Relaxed point defects in Cs2GaAlSe3S (C2/c)

Each is one defect in a periodic cell, named by the atoms that it adds and removes. Nearby atoms may have rearranged, and its site needn't be the most stable one. Unless it was free, the lattice is the bulk crystal's, which may come from another functional.

Al in place of one S atom (Al9Cs16Ga8S7Se24, charge +3), relaxed in r2SCAN:
64
Lattice="0 -10.9697 0 -10.9712 0 0.001 2.7374 0 -16.579" pbc="T T T"
Se -3.399 -8.941 -15.182
Se 2.06 -3.447 -15.24
S -0.678 -6.172 -15.073
S -6.167 -0.702 -15.044
Cs 1.992 -8.9 -14.891
Cs -6.175 -6.172 -14.864
Cs -3.466 -3.434 -14.886
Cs -0.672 -0.692 -14.865
Al -4.813 -10.325 -13.755
Al 0.686 -4.835 -13.794
Ga -2.016 -7.54 -13.723
Ga -7.545 -2.072 -13.734
Se -6.272 -8.945 -12.493
Se 2.059 -6.249 -12.472
Se -3.451 -6.097 -12.478
Se -6.093 -3.47 -12.45
Se -0.752 -3.445 -12.518
Se -3.42 -0.771 -12.466
Se 2.045 -0.589 -12.469
Se -0.591 -8.953 -12.426
Al -2.049 -10.325 -11.151
Ga -4.84 -7.554 -11.191
Al -7.537 -4.837 -11.156
Ga 0.659 -2.052 -11.192
Cs -3.343 -3.479 -10.192
Cs -8.881 -8.908 -10.076
Cs -0.697 -6.173 -10.119
Cs -6.17 -0.726 -10.123
S -6.204 -6.189 -9.854
S -0.699 -0.688 -9.85
Se -3.457 -8.951 -9.709
Se -8.908 -3.429 -9.709
Se -4.522 -2.325 -7.182
Se 0.618 -7.458 -7.029
Cs -4.717 -7.34 -6.883
Cs 0.423 -2.192 -6.883
Cs -1.953 -10.217 -6.832
Cs -7.604 -4.898 -6.838
S -1.998 -4.884 -6.784
Ga -9.066 -8.699 -5.516
Al -0.693 -6.163 -5.439
Ga -3.27 -3.598 -5.447
Al -5.416 -1.428 -5.326
Al -7.499 -10.436 -4.878
Se -7.571 -1.921 -4.521
Se -5.003 -10.259 -4.433
Se -2.171 -7.553 -4.203
Se -4.883 -4.847 -4.171
Se 0.677 -4.692 -4.179
Se -2.095 -1.944 -4.155
Se -10.258 -10.33 -4.116
Se -7.5 -7.507 -4.082
Ga -0.74 -8.864 -2.816
Al -8.971 -6.099 -2.808
Ga -6.179 -3.451 -2.756
Al -3.48 -0.627 -2.767
S -2.218 -10.203 -1.567
Cs -2.099 -4.806 -1.563
S -7.654 -4.663 -1.557
Cs -4.79 -7.51 -1.495
Cs -10.293 -2.034 -1.534
Se -10.35 -7.465 -1.354
Se -5.042 -1.825 -1.407
Cs -7.784 -10.142 -1.237

Al in place of one S atom (Al9Cs16Ga8S7Se24, charge +5), relaxed in r2SCAN:
64
Lattice="0 -10.9697 0 -10.9712 0 0.001 2.7374 0 -16.579" pbc="T T T"
Se 2.06 -3.459 -15.247
Se -3.401 -8.938 -15.145
S -0.68 -6.175 -15.086
S -6.165 -0.723 -15.006
Cs 1.999 -8.909 -14.854
Cs -3.456 -3.453 -14.852
Cs -6.18 -6.177 -14.836
Cs -0.662 -0.705 -14.836
Al 0.679 -4.836 -13.8
Al -4.809 -10.339 -13.712
Ga -2.011 -7.517 -13.707
Ga -7.559 -2.1 -13.715
Se -6.279 -8.947 -12.495
Se 2.055 -6.257 -12.497
Se -3.469 -6.085 -12.485
Se -6.09 -3.491 -12.459
Se -0.764 -3.444 -12.534
Se -3.407 -0.795 -12.465
Se 2.036 -0.602 -12.479
Se -0.589 -8.955 -12.446
Al -2.039 -10.333 -11.173
Ga -4.843 -7.559 -11.205
Al -7.54 -4.856 -11.18
Ga 0.651 -2.063 -11.206
Cs -0.724 -6.148 -10.229
Cs -3.368 -3.459 -10.182
Cs -6.181 -0.734 -10.174
Cs -8.901 -8.901 -10.15
S -6.215 -6.204 -9.864
S -0.692 -0.689 -9.859
Se -3.447 -8.956 -9.741
Se -8.914 -3.45 -9.74
Se 0.457 -7.307 -7.16
Se -4.614 -2.236 -7.134
Cs -2.018 -10.303 -6.961
Cs -4.637 -7.294 -7.028
Cs -7.519 -4.822 -6.96
Cs 0.436 -2.231 -6.997
S -2.06 -4.788 -6.804
Al -0.797 -6.042 -5.471
Ga -9.521 -8.306 -5.406
Ga -3.325 -3.52 -5.444
Al -5.546 -1.296 -5.328
Se -10.031 -10.345 -4.368
Se -7.611 -1.8 -4.374
Se -5.031 -10.211 -4.324
Se -7.493 -7.768 -4.32
Se -2.157 -7.577 -4.251
Al -7.546 -10.29 -4.183
Se -4.867 -4.887 -4.208
Se -10.207 -4.751 -4.224
Se -2.027 -1.948 -4.183
Ga -0.794 -8.799 -2.782
Al -8.961 -6.119 -2.791
Ga -6.092 -3.508 -2.754
Al -3.405 -0.693 -2.767
S -2.072 -10.269 -1.6
S -7.553 -4.816 -1.599
Cs -2.105 -4.809 -1.506
Cs -10.274 -2.075 -1.452
Se -10.203 -7.62 -1.405
Cs -4.763 -7.515 -1.382
Se -4.939 -1.912 -1.393
Cs -7.684 -10.325 -0.98

Al in place of one S atom (Al9Cs16Ga8S7Se24, charge -1), relaxed in r2SCAN:
64
Lattice="0 -10.9697 0 -10.9712 0 0.001 2.7374 0 -16.579" pbc="T T T"
Se -3.469 -8.929 -15.225
Se 2.032 -3.443 -15.223
S -0.711 -6.178 -15.055
S -6.189 -0.699 -15.056
Cs 2.014 -8.931 -14.978
Cs -3.481 -3.436 -14.973
Cs -6.165 -6.176 -14.943
Cs -0.678 -0.684 -14.939
Al -4.843 -10.324 -13.777
Al 0.648 -4.834 -13.776
Ga -2.081 -7.549 -13.736
Ga -7.547 -2.073 -13.732
Se -6.287 -8.947 -12.479
Se 2.032 -6.275 -12.492
Se -0.798 -3.452 -12.493
Se -3.452 -0.787 -12.489
Se 2.019 -0.61 -12.456
Se -0.647 -8.957 -12.435
Se -3.477 -6.096 -12.439
Se -6.103 -3.489 -12.438
Al -7.566 -4.869 -11.152
Ga 0.64 -2.075 -11.154
Al -2.098 -10.343 -11.144
Ga -4.857 -7.57 -11.143
Cs -9.002 -8.883 -9.985
Cs -0.741 -6.17 -9.963
Cs -6.179 -0.792 -10.036
Cs -3.404 -3.451 -9.917
S -0.765 -0.721 -9.859
S -6.23 -6.199 -9.833
Se -3.471 -8.965 -9.666
Se -8.943 -3.496 -9.703
Al -7.935 -10.711 -7.008
Se 0.644 -7.336 -6.922
Se -4.622 -2.091 -6.898
S -2.088 -4.858 -6.707
Cs 0.381 -2.32 -6.695
Cs -1.895 -10.2 -6.6
Cs -7.504 -4.699 -6.579
Cs -4.815 -7.54 -6.548
Ga -8.776 -8.832 -5.6
Al -6.031 -0.646 -5.528
Al -0.691 -6.112 -5.409
Ga -3.367 -3.447 -5.37
Se -10.219 -10.325 -4.178
Se -7.567 -1.992 -4.197
Se -4.691 -10.201 -4.118
Se -2.117 -7.506 -4.1
Se -7.45 -7.421 -4.072
Se -4.78 -4.874 -4.055
Se 0.66 -4.686 -4.054
Se -1.936 -2.059 -4.026
Ga -0.646 -8.937 -2.854
Al -8.887 -6.096 -2.775
Ga -6.211 -3.392 -2.822
Al -3.366 -0.641 -2.773
Cs -7.526 -10.225 -1.787
Cs -10.207 -1.998 -1.664
Cs -4.756 -7.543 -1.631
Cs -2.061 -4.793 -1.63
S -2.002 -10.295 -1.474
S -7.584 -4.729 -1.453
Se -10.244 -7.538 -1.345
Se -4.808 -1.996 -1.341

Al in place of one S atom (Al9Cs16Ga8S7Se24, charge +2, atomic moments summing to 0.5 μB), loosely relaxed in r2SCAN:
64
Lattice="0 -10.9697 0 -10.9712 0 0.001 2.7374 0 -16.579" pbc="T T T"
Se -3.441 -8.925 -15.192
Se 2.059 -3.431 -15.23
S -0.692 -6.165 -15.065
S -6.166 -0.7 -15.045
Cs 2.012 -8.913 -14.938
Cs -6.185 -6.177 -14.923
Cs -3.482 -3.45 -14.928
Cs -0.66 -0.676 -14.908
Al -4.825 -10.321 -13.751
Al 0.666 -4.811 -13.793
Ga -2.056 -7.527 -13.73
Ga -7.533 -2.066 -13.72
Se -0.613 -8.95 -12.455
Se -6.286 -8.932 -12.49
Se 2.05 -6.236 -12.488
Se -3.506 -6.07 -12.499
Se -0.778 -3.398 -12.533
Se -3.434 -0.777 -12.46
Se 2.035 -0.576 -12.473
Se -6.08 -3.468 -12.436
Al -2.06 -10.32 -11.156
Ga -4.854 -7.542 -11.181
Al -7.545 -4.832 -11.157
Ga 0.652 -2.037 -11.186
Cs -0.782 -6.109 -10.27
Cs -6.193 -0.701 -10.054
Cs -8.936 -8.863 -10.048
Cs -3.41 -3.418 -10.013
S -6.221 -6.183 -9.84
S -0.708 -0.674 -9.841
Se -3.449 -8.93 -9.713
Se -8.928 -3.438 -9.713
Se 0.318 -7.116 -7.225
Se -4.777 -2.077 -6.915
Cs -2.12 -10.335 -6.75
Cs -4.643 -7.37 -6.796
Cs 0.475 -2.264 -6.791
S -2.125 -4.752 -6.726
Cs -7.486 -4.734 -6.739
Ga -9.33 -8.478 -5.978
Al -0.82 -6.026 -5.396
Ga -3.419 -3.437 -5.374
Al -5.912 -0.921 -5.23
Al -7.737 -10.109 -5.132
Se -10.198 -10.29 -4.469
Se -7.541 -7.648 -4.411
Se -2.111 -7.583 -4.147
Se -4.793 -4.936 -4.124
Se -10.237 -4.778 -4.104
Se -7.597 -2.111 -4.078
Se -1.942 -2.065 -4.1
Se -4.721 -10.235 -4.039
Ga -0.642 -8.957 -2.863
Al -8.87 -6.247 -2.84
Ga -6.157 -3.543 -2.76
Al -3.323 -0.713 -2.738
Cs -4.766 -7.545 -1.553
Cs -2.049 -4.857 -1.585
Cs -10.26 -2.051 -1.589
S -1.901 -10.362 -1.524
S -7.496 -4.995 -1.53
Cs -7.472 -10.447 -1.4
Se -10.118 -7.727 -1.424
Se -4.742 -2.117 -1.341

Al in place of one S atom (Al9Cs16Ga8S7Se24, charge +4, atomic moments summing to 0.4 μB), loosely relaxed in r2SCAN:
64
Lattice="0 -10.9697 0 -10.9712 0 0.001 2.7374 0 -16.579" pbc="T T T"
Se -3.406 -8.934 -15.174
Se 2.064 -3.456 -15.249
S -0.681 -6.176 -15.094
S -6.168 -0.719 -15.041
Cs 1.999 -8.911 -14.892
Cs -6.173 -6.179 -14.865
Cs -3.46 -3.453 -14.891
Cs -0.663 -0.702 -14.867
Al 0.678 -4.837 -13.807
Al -4.814 -10.337 -13.746
Ga -2.019 -7.525 -13.722
Ga -7.547 -2.087 -13.728
Se -6.272 -8.954 -12.492
Se 2.053 -6.255 -12.491
Se -3.465 -6.088 -12.482
Se -6.093 -3.485 -12.456
Se -0.76 -3.444 -12.53
Se -3.418 -0.785 -12.471
Se 2.039 -0.603 -12.475
Se -0.595 -8.953 -12.444
Al -2.043 -10.335 -11.167
Ga -4.844 -7.557 -11.197
Al -7.538 -4.856 -11.169
Ga 0.651 -2.059 -11.196
Cs -0.728 -6.148 -10.196
Cs -8.891 -8.908 -10.102
Cs -3.365 -3.458 -10.146
Cs -6.184 -0.724 -10.143
S -6.212 -6.202 -9.849
S -0.698 -0.691 -9.845
Se -3.45 -8.957 -9.728
Se -8.916 -3.452 -9.725
Se 0.482 -7.329 -7.13
Se -4.632 -2.219 -7.106
Cs -4.648 -7.327 -6.951
Cs -2.03 -10.294 -6.882
Cs -7.526 -4.815 -6.882
Cs 0.462 -2.222 -6.924
S -2.062 -4.788 -6.774
Al -0.786 -6.06 -5.453
Ga -9.472 -8.344 -5.39
Ga -3.341 -3.507 -5.417
Al -5.625 -1.218 -5.354
Al -7.558 -10.28 -4.575
Se -10.125 -10.334 -4.302
Se -4.953 -10.221 -4.268
Se -7.5 -7.687 -4.262
Se -7.609 -1.889 -4.309
Se -2.141 -7.591 -4.227
Se -4.875 -4.886 -4.191
Se -10.213 -4.753 -4.203
Se -2.011 -1.956 -4.165
Ga -0.738 -8.86 -2.797
Al -8.937 -6.14 -2.789
Ga -6.146 -3.461 -2.786
Al -3.422 -0.675 -2.776
S -2.071 -10.277 -1.589
S -7.555 -4.81 -1.59
Cs -2.095 -4.804 -1.557
Cs -4.766 -7.528 -1.452
Cs -10.276 -2.08 -1.504
Se -10.219 -7.602 -1.388
Se -4.912 -1.94 -1.387
Cs -7.647 -10.314 -1.143

Al in place of one S atom (Al9Cs16Ga8S7Se24, charge -2, atomic moments summing to 0.2 μB), relaxed in r2SCAN:
64
Lattice="0 -10.9697 0 -10.9712 0 0.001 2.7374 0 -16.579" pbc="T T T"
Se -3.459 -8.915 -15.24
Se 2.022 -3.425 -15.232
S -0.713 -6.165 -15.074
S -6.189 -0.686 -15.074
Cs 2.013 -8.94 -14.977
Cs -3.477 -3.447 -14.98
Cs -6.158 -6.179 -14.949
Cs -0.668 -0.683 -14.946
Al -4.829 -10.317 -13.799
Al 0.641 -4.823 -13.792
Ga -2.075 -7.535 -13.746
Ga -7.549 -2.058 -13.743
Se -6.266 -8.937 -12.502
Se -0.628 -8.95 -12.472
Se 2.042 -6.246 -12.518
Se -6.103 -3.493 -12.478
Se -0.793 -3.451 -12.486
Se -3.42 -0.769 -12.52
Se 2.023 -0.603 -12.456
Se -3.468 -6.08 -12.45
Al -2.065 -10.333 -11.161
Ga -4.841 -7.566 -11.151
Al -7.552 -4.854 -11.162
Ga 0.649 -2.069 -11.146
Cs -6.102 -0.791 -10.075
Cs -8.995 -8.804 -10.014
S -6.198 -6.169 -9.856
Cs -0.725 -6.173 -9.919
Cs -3.405 -3.445 -9.862
S -0.76 -0.718 -9.86
Se -3.428 -8.951 -9.695
Se -8.933 -3.494 -9.706
Al -7.691 -10.491 -7.239
Se 0.63 -7.391 -6.9
Se -4.678 -2.094 -6.879
S -2.041 -4.809 -6.709
Cs -1.943 -10.214 -6.552
Cs -4.939 -7.663 -6.571
Cs 0.578 -2.142 -6.589
Cs -7.52 -4.753 -6.538
Ga -8.766 -8.993 -5.601
Al -6.158 -0.633 -5.543
Al -0.69 -6.124 -5.423
Ga -3.386 -3.442 -5.388
Se -10.28 -10.324 -4.08
Se -4.745 -10.245 -4.087
Se -2.146 -7.49 -4.101
Se -4.771 -4.905 -4.066
Se -7.567 -2.031 -4.121
Se -7.49 -7.469 -4.041
Se 0.663 -4.705 -4.048
Se -1.958 -2.058 -4.019
Ga -0.707 -8.928 -2.809
Al -8.901 -6.127 -2.753
Ga -6.205 -3.443 -2.801
Al -3.397 -0.655 -2.75
Cs -7.553 -10.255 -1.783
Cs -4.772 -7.543 -1.677
Cs -2.078 -4.802 -1.665
Cs -10.213 -2.018 -1.674
S -2.087 -10.276 -1.423
S -7.581 -4.788 -1.415
Se -10.311 -7.504 -1.304
Se -4.783 -2.057 -1.308

Al in place of one Se atom (Al9Cs16Ga8S8Se23, charge +1), relaxed in r2SCAN:
64
Lattice="0 -10.9697 0 -10.9712 0 0.001 2.7374 0 -16.579" pbc="T T T"
Se -3.446 -8.903 -15.211
Se 2.057 -3.431 -15.175
S -0.665 -6.156 -15.061
Cs 2.023 -8.913 -14.971
Cs -6.17 -6.145 -14.958
S -6.179 -0.662 -15.038
Cs -3.452 -3.395 -14.895
Cs -0.689 -0.701 -14.868
Al -4.827 -10.286 -13.752
Ga -2.039 -7.516 -13.73
Al 0.674 -4.829 -13.741
Ga -7.522 -2.037 -13.699
Se -6.274 -8.895 -12.479
Se -8.907 -6.264 -12.454
Se -3.45 -6.056 -12.461
Se -0.781 -3.446 -12.462
Se -0.599 -8.925 -12.438
Se -6.066 -3.447 -12.425
Se -3.445 -0.739 -12.445
Se 2.041 -0.562 -12.446
Ga -4.831 -7.517 -11.161
Al -7.529 -4.828 -11.158
Ga 0.651 -2.034 -11.174
Al -2.059 -10.288 -11.146
Cs -0.707 -6.188 -9.975
Cs -6.189 -0.666 -9.976
Cs -8.882 -8.884 -9.921
Cs -3.406 -3.424 -9.939
S -0.717 -0.658 -9.852
S -6.191 -6.148 -9.834
Se -3.431 -8.901 -9.683
Se -8.905 -3.435 -9.716
Cs 0.48 -2.12 -6.926
Se -4.791 -2.023 -6.929
Se 0.689 -7.514 -6.837
S -7.459 -10.131 -6.724
Cs -4.859 -7.52 -6.694
S -2.106 -4.959 -6.705
Cs -7.492 -4.723 -6.704
Cs -2.099 -10.226 -6.637
Ga -3.462 -3.503 -5.461
Al -6.141 -0.583 -5.48
Ga -9.027 -9.032 -5.403
Al -0.598 -6.072 -5.378
Se 0.608 -10.73 -4.364
Se -10.203 -4.405 -4.341
Se -2.04 -2.092 -4.178
Se -7.585 -1.978 -4.232
Se -4.769 -10.138 -4.121
Se -4.856 -4.96 -4.141
Se -1.546 -7.401 -3.618
Se -8.152 -7.724 -3.513
Ga -6.142 -3.341 -2.922
Al -3.461 -0.722 -2.87
Al -8.948 -5.556 -2.741
Ga -0.479 -9.563 -2.591
Al -10.397 -7.469 -2.079
Cs -4.762 -7.541 -1.624
Cs -2.223 -4.578 -1.566
Cs -10.276 -2.064 -1.559
Cs -7.454 -10.547 -1.537
S -7.483 -4.532 -1.457
S -2.129 -10.568 -1.431
Se -4.802 -2.045 -1.391

Al in place of one Se atom (Al9Cs16Ga8S8Se23, charge +3), relaxed in r2SCAN:
64
Lattice="0 -10.9697 0 -10.9712 0 0.001 2.7374 0 -16.579" pbc="T T T"
Se -3.451 -8.936 -15.17
Se 2.085 -3.486 -15.16
S -0.662 -6.2 -15.018
S -6.173 -0.681 -15.019
Cs 2.028 -8.92 -14.852
Cs -6.154 -6.188 -14.831
Cs -3.48 -3.401 -14.804
Cs -0.695 -0.694 -14.783
Al -4.824 -10.321 -13.714
Ga -2.046 -7.556 -13.685
Al 0.68 -4.857 -13.713
Ga -7.515 -2.065 -13.676
Se -0.775 -3.467 -12.455
Se -0.595 -8.957 -12.408
Se -6.273 -8.935 -12.445
Se -8.904 -6.28 -12.424
Se -3.45 -6.081 -12.437
Se -6.079 -3.479 -12.396
Se -3.439 -0.765 -12.407
Se 2.041 -0.6 -12.431
Ga 0.656 -2.07 -11.152
Al -2.044 -10.323 -11.112
Ga -4.829 -7.547 -11.147
Al -7.531 -4.855 -11.118
Cs -8.888 -8.928 -9.984
Cs -0.707 -6.187 -10.04
Cs -3.395 -3.436 -9.98
Cs -6.193 -0.695 -10.013
S -6.187 -6.185 -9.808
S -0.698 -0.697 -9.814
Se -3.418 -8.92 -9.673
Se -8.925 -3.467 -9.682
Se 0.698 -7.509 -6.867
Cs -7.39 -4.737 -6.853
Se -4.787 -2.036 -6.901
Cs -2.084 -10.392 -6.824
Cs -4.83 -7.537 -6.798
Cs 0.647 -2.064 -6.818
S -7.541 -10.26 -6.735
S -2.022 -4.793 -6.713
Al -0.702 -6.138 -5.553
Ga -8.88 -8.911 -5.465
Al -6.18 -0.65 -5.463
Ga -3.421 -3.399 -5.407
Se -4.783 -10.173 -4.167
Se -7.653 -2.055 -4.189
Se -10.165 -10.463 -4.095
Se -4.777 -4.896 -4.109
Se -1.957 -2.055 -4.069
Se -7.397 -7.613 -4.036
Se -2.023 -7.388 -3.894
Se 0.551 -4.844 -3.845
Ga -0.967 -9.427 -3.064
Al -8.374 -5.796 -3.054
Ga -6.107 -3.32 -2.88
Al -3.499 -0.703 -2.862
Al 0.037 -6.92 -2.47
Cs -7.506 -10.355 -1.51
S -2.156 -10.379 -1.485
S -7.42 -4.685 -1.462
Cs -4.749 -7.572 -1.419
Cs -10.221 -2.049 -1.402
Cs -2.512 -4.432 -1.299
Se -4.898 -1.913 -1.339

Al in place of one Se atom (Al9Cs16Ga8S8Se23, charge -1), relaxed in r2SCAN:
64
Lattice="0 -10.9697 0 -10.9712 0 0.001 2.7374 0 -16.579" pbc="T T T"
Se -3.282 -9.074 -15.252
Cs 1.572 -8.615 -15.163
Se 2.006 -3.403 -15.178
S -5.855 -1.072 -15.181
Cs -6.28 -6.041 -15.007
S -0.787 -6.058 -14.924
Cs -0.622 -0.713 -14.878
Cs -3.357 -3.559 -14.809
Al -4.743 -10.496 -13.757
Ga -7.393 -2.071 -13.79
Ga -2.146 -7.594 -13.671
Al 0.656 -4.764 -13.661
Al -6.636 -9.013 -12.919
Se -8.675 -0.409 -12.552
Se -3.746 -6.329 -12.455
Se -0.604 -8.912 -12.373
Se 2.024 -6.185 -12.357
Se -6.071 -3.486 -12.384
Se -0.677 -3.308 -12.354
Se -3.251 -0.871 -12.368
Ga -5.192 -7.935 -11.103
Ga 0.842 -1.882 -11.134
Al -1.99 -10.329 -11.045
Al -7.51 -4.817 -11.029
Cs -0.795 -6.204 -10.023
Cs -6.02 -0.621 -9.989
Cs -8.873 -8.827 -9.865
Cs -3.509 -3.594 -9.949
S -0.492 -0.558 -9.764
S -6.247 -6.119 -9.676
Se -3.348 -8.993 -9.567
Se -8.813 -3.297 -9.644
Se 0.665 -7.512 -6.896
Se -4.794 -2.032 -6.912
S -7.522 -10.28 -6.768
S -2.041 -4.788 -6.767
Cs -4.833 -7.535 -6.712
Cs 0.651 -2.051 -6.684
Cs -2.021 -10.296 -6.596
Cs -7.541 -4.776 -6.627
Al -0.713 -6.123 -5.453
Al -6.184 -0.646 -5.462
Ga -8.886 -8.913 -5.44
Ga -3.405 -3.423 -5.438
Se -2.171 -7.497 -4.166
Se -7.638 -2.014 -4.167
Se -10.259 -10.383 -4.137
Se -4.812 -10.201 -4.135
Se -7.453 -7.522 -4.126
Se -4.79 -4.89 -4.146
Se 0.67 -4.705 -4.141
Se -1.972 -2.046 -4.105
Ga -0.719 -8.918 -2.897
Al -8.899 -6.129 -2.852
Ga -6.194 -3.42 -2.87
Al -3.436 -0.666 -2.832
Cs -7.569 -10.299 -1.602
S -2.072 -10.293 -1.568
Cs -4.801 -7.504 -1.605
S -7.55 -4.802 -1.553
Cs -2.106 -4.772 -1.631
Cs -10.235 -2.065 -1.594
Se -10.289 -7.528 -1.424
Se -4.804 -2.054 -1.371

Al in place of one Se atom (Al9Cs16Ga8S8Se23, charge +2, atomic moments summing to 0.4 μB), relaxed in r2SCAN:
64
Lattice="0 -10.9697 0 -10.9712 0 0.001 2.7374 0 -16.579" pbc="T T T"
Se -3.451 -8.908 -15.196
Se 2.064 -3.454 -15.168
S -0.669 -6.169 -15.052
S -6.18 -0.67 -15.033
Cs 2.02 -8.911 -14.924
Cs -6.165 -6.171 -14.902
Cs -3.453 -3.4 -14.856
Cs -0.695 -0.706 -14.83
Al -4.829 -10.299 -13.739
Ga -2.043 -7.525 -13.715
Al 0.669 -4.84 -13.732
Ga -7.52 -2.05 -13.691
Se -6.274 -8.909 -12.466
Se -0.782 -3.452 -12.457
Se -0.601 -8.932 -12.427
Se -8.914 -6.271 -12.444
Se -3.45 -6.061 -12.45
Se -6.07 -3.454 -12.413
Se -3.449 -0.749 -12.431
Se 2.042 -0.574 -12.445
Ga -4.835 -7.521 -11.156
Al -7.533 -4.839 -11.15
Ga 0.646 -2.035 -11.171
Al -2.061 -10.297 -11.137
Cs -8.887 -8.897 -9.956
Cs -0.714 -6.188 -10.007
Cs -3.406 -3.422 -9.953
Cs -6.192 -0.674 -9.996
S -6.194 -6.156 -9.821
S -0.719 -0.666 -9.838
Se -3.435 -8.907 -9.682
Se -8.915 -3.44 -9.719
Se 0.693 -7.503 -6.862
Cs 0.516 -2.108 -6.919
Se -4.795 -2.009 -6.912
Cs -7.448 -4.675 -6.783
Cs -2.107 -10.282 -6.698
S -7.48 -10.139 -6.713
Cs -4.861 -7.517 -6.741
S -2.098 -4.92 -6.71
Ga -9.039 -9.018 -5.455
Al -6.151 -0.584 -5.461
Al -0.608 -6.065 -5.441
Ga -3.459 -3.474 -5.448
Se 0.651 -10.697 -4.301
Se -10.262 -4.42 -4.271
Se -7.597 -1.989 -4.211
Se -4.779 -10.122 -4.119
Se -4.848 -4.956 -4.139
Se -2.032 -2.078 -4.145
Se -1.557 -7.367 -3.642
Se -8.093 -7.72 -3.544
Al -8.732 -5.521 -2.948
Ga -6.118 -3.33 -2.918
Al -3.485 -0.713 -2.871
Ga -0.646 -9.559 -2.703
Al -10.382 -7.498 -2.212
Cs -4.739 -7.551 -1.55
Cs -7.438 -10.544 -1.487
S -7.472 -4.568 -1.459
Cs -2.273 -4.552 -1.501
Cs -10.27 -2.055 -1.489
S -2.161 -10.528 -1.414
Se -4.807 -2.033 -1.373

Al in place of one Cs atom (Al9Cs15Ga8S8Se24, charge +2), relaxed in r2SCAN:
64
Lattice="0 -10.9697 0 -10.9712 0 0.001 2.7374 0 -16.579" pbc="T T T"
Se -3.414 -8.945 -15.291
Se 2.058 -3.446 -15.296
Cs -3.646 -3.623 -15.18
Cs 2.112 -8.837 -15.122
S -0.675 -6.174 -15.041
S -6.172 -0.69 -15.04
Cs -0.667 -0.694 -15.015
Al -4.771 -10.306 -13.872
Ga -2.05 -7.597 -13.851
Al 0.696 -4.787 -13.863
Ga -7.578 -2.085 -13.839
Se -6.202 -8.769 -12.505
Se -8.76 -6.205 -12.478
Al -6.178 -6.199 -12.474
Se -3.607 -6.141 -12.476
Se -0.752 -3.534 -12.466
Se -0.634 -8.857 -12.405
Se -6.136 -3.616 -12.449
Se -3.52 -0.732 -12.427
Se -8.837 -0.617 -12.439
Al -2.003 -10.367 -11.18
Ga 0.632 -2.028 -11.227
Ga -4.543 -7.824 -11.013
Al -7.745 -4.623 -10.963
S -6.21 -6.188 -10.083
S -0.684 -0.695 -9.881
Cs -8.972 -9.008 -9.825
Cs -0.72 -6.154 -9.836
Cs -3.317 -3.349 -9.837
Cs -6.209 -0.68 -9.833
Se -9.029 -3.339 -9.558
Se -3.307 -9.062 -9.529
Se 0.705 -7.498 -6.943
Se -4.762 -1.994 -6.933
S -7.49 -10.233 -6.803
S -2.028 -4.765 -6.802
Cs -4.817 -7.513 -6.56
Cs -2 -10.277 -6.462
Cs -7.504 -4.761 -6.535
Cs 0.64 -2.006 -6.535
Ga -8.867 -8.883 -5.45
Al -0.684 -6.106 -5.488
Al -6.154 -0.604 -5.481
Ga -3.378 -3.395 -5.444
Se -7.441 -7.48 -4.16
Se -2.117 -7.48 -4.186
Se -4.769 -4.857 -4.183
Se -10.269 -4.698 -4.186
Se -7.604 -1.981 -4.211
Se -10.246 -10.336 -4.147
Se -4.784 -10.177 -4.142
Se -1.962 -2.018 -4.1
Ga -0.66 -8.856 -2.853
Al -8.888 -6.108 -2.853
Ga -6.177 -3.396 -2.907
Al -3.402 -0.621 -2.812
Cs -7.564 -10.23 -1.742
Cs -4.782 -7.485 -1.712
Cs -2.035 -4.798 -1.743
Cs -10.199 -2.066 -1.709
S -7.53 -4.761 -1.607
S -2.04 -10.245 -1.536
Se -10.25 -7.467 -1.387
Se -4.806 -2.018 -1.39

Al in place of one Cs atom (Al9Cs15Ga8S8Se24, charge +1, atomic moments summing to 0.5 μB), loosely relaxed in r2SCAN:
64
Lattice="0 -10.9697 0 -10.9712 0 0.001 2.7374 0 -16.579" pbc="T T T"
Se -3.42 -8.928 -15.23
Se 2.056 -3.437 -15.233
S -0.677 -6.171 -15.074
Cs -3.728 -3.71 -15.115
S -6.16 -0.682 -15.073
Cs 2.203 -8.745 -15.032
Cs -0.654 -0.672 -15.001
Al -4.77 -10.341 -13.827
Ga -2.009 -7.578 -13.798
Al 0.653 -4.793 -13.826
Ga -7.559 -2.034 -13.797
Al -6.179 -6.195 -12.767
Se -0.783 -3.467 -12.478
Se -8.9 -0.583 -12.45
Se -6.176 -8.918 -12.425
Se -0.589 -8.915 -12.413
Se -8.904 -6.175 -12.405
Se -3.455 -6.157 -12.399
Se -6.159 -3.47 -12.38
Se -3.452 -0.774 -12.44
Al -1.993 -10.373 -11.165
Ga 0.625 -2.019 -11.2
Ga -4.557 -7.803 -11.059
Al -7.728 -4.637 -11.015
S -6.194 -6.187 -10.191
Cs -8.945 -8.978 -9.867
Cs -0.705 -6.155 -9.875
Cs -3.337 -3.366 -9.875
Cs -6.202 -0.685 -9.872
S -0.688 -0.694 -9.833
Se -9.013 -3.348 -9.566
Se -3.308 -9.054 -9.545
Se 0.698 -7.505 -6.933
Se -4.766 -1.998 -6.924
S -7.489 -10.239 -6.801
S -2.028 -4.763 -6.8
Cs -4.817 -7.524 -6.608
Cs -7.515 -4.752 -6.57
Cs 0.637 -2.016 -6.573
Cs -2.012 -10.273 -6.495
Ga -8.866 -8.892 -5.453
Al -0.691 -6.108 -5.488
Al -6.159 -0.607 -5.478
Ga -3.378 -3.399 -5.444
Se -10.245 -10.348 -4.152
Se -7.436 -7.491 -4.161
Se -2.126 -7.49 -4.194
Se -4.766 -4.865 -4.178
Se -10.277 -4.688 -4.194
Se -7.614 -1.983 -4.213
Se -4.787 -10.177 -4.14
Se -1.964 -2.026 -4.093
Ga -0.666 -8.867 -2.864
Al -8.892 -6.108 -2.875
Ga -6.183 -3.401 -2.912
Al -3.409 -0.627 -2.81
Cs -7.57 -10.23 -1.7
Cs -4.781 -7.488 -1.672
Cs -2.041 -4.8 -1.7
Cs -10.202 -2.065 -1.67
S -7.54 -4.767 -1.621
S -2.045 -10.244 -1.544
Se -10.252 -7.471 -1.416
Se -4.815 -2.03 -1.393
